Relaxed surfaces of Sc2SiTe (R-3m)

Miller indices refer to the conventional cell with roughly a = 4.0 Å, c = 20.1 Å. A slab's termination, or an adsorbate's site, needn't be the most stable one. Unless it was free, the lattice is the bulk crystal's, which may come from another functional.

A (10-14) slab (10 Sc, 5 Si and 5 Te atoms), relaxed in r2SCAN:
20
Lattice="3.9943 0 0 0 8.14 0 0 0 26.56" pbc="T T F"
Te 1.997 2.1 7.391
Si 1.997 6.161 7.539
Sc 0 4.354 7.643
Sc 0 8.02 7.779
Sc 1.997 6.301 10.284
Si 0 0.009 10.438
Sc 1.997 1.843 10.514
Te 0 4.053 10.471
Sc 0 0.121 13.135
Si 1.997 1.96 13.28
Te 1.997 6.03 13.28
Sc 0 3.799 13.425
Sc 1.997 2.078 16.046
Si 0 3.911 16.122
Te 0 8.007 16.089
Sc 1.997 5.759 16.276
Sc 0 4.041 18.781
Sc 0 7.706 18.917
Si 1.997 5.899 19.021
Te 1.997 1.82 19.169

A (10-17) slab (28 Sc, 14 Si and 14 Te atoms), relaxed in r2SCAN:
56
Lattice="7.9887 0 0 -1.9972 10.4945 0 0 0 30.3758" pbc="T T F"
Te -0.005 6.098 7.3
Sc 1.834 4.174 8.307
Sc 6.154 4.169 8.312
Si 3.991 2.503 8.49
Si 0.004 2.32 8.618
Sc 2.046 0.722 9.172
Sc 5.943 0.73 9.167
Te 2.019 9.045 9.5
Te 5.968 9.075 9.513
Sc -0.012 6.968 10.169
Sc 4.005 7.072 10.481
Si 2.011 5.212 10.762
Si 5.977 5.203 10.768
Sc 3.992 3.402 11.105
Sc 0.002 3.365 11.171
Te 5.982 1.267 11.947
Te 2.007 1.266 11.96
Sc 6.003 9.637 12.549
Sc 1.986 9.633 12.557
Si -0.001 7.818 12.885
Si 3.996 7.848 12.988
Sc 1.99 6.033 13.345
Sc 5.999 6.034 13.359
Te 0.001 3.921 14.085
Te 3.993 3.921 14.079
Sc 5.986 1.801 14.825
Sc 2.003 1.835 14.898
Si 0.004 0.005 15.186
Si 1.993 10.49 15.19
Sc -0.006 8.66 15.478
Sc 4 8.693 15.551
Te 1.996 6.574 16.291
Te 5.993 6.574 16.297
Sc 0.007 4.461 17.031
Sc 3.987 4.46 17.016
Si 5.99 2.647 17.387
Si 1.998 2.677 17.49
Sc 0.011 0.862 17.819
Sc 3.983 0.857 17.827
Te -0.01 9.229 18.415
Te 4.004 9.228 18.429
Sc 1.995 7.13 19.205
Sc 5.994 7.093 19.271
Si -0.014 5.283 19.613
Si 4.009 5.292 19.608
Sc 5.98 3.422 19.895
Sc 2.009 3.527 20.207
Te -0.021 1.45 20.876
Te 4.018 1.42 20.863
Sc -0.049 9.772 21.204
Sc 4.043 9.765 21.208
Si 1.993 8.175 21.758
Si 5.995 7.992 21.886
Sc 0.163 6.321 22.069
Sc 3.832 6.325 22.064
Te 2.002 4.397 23.076
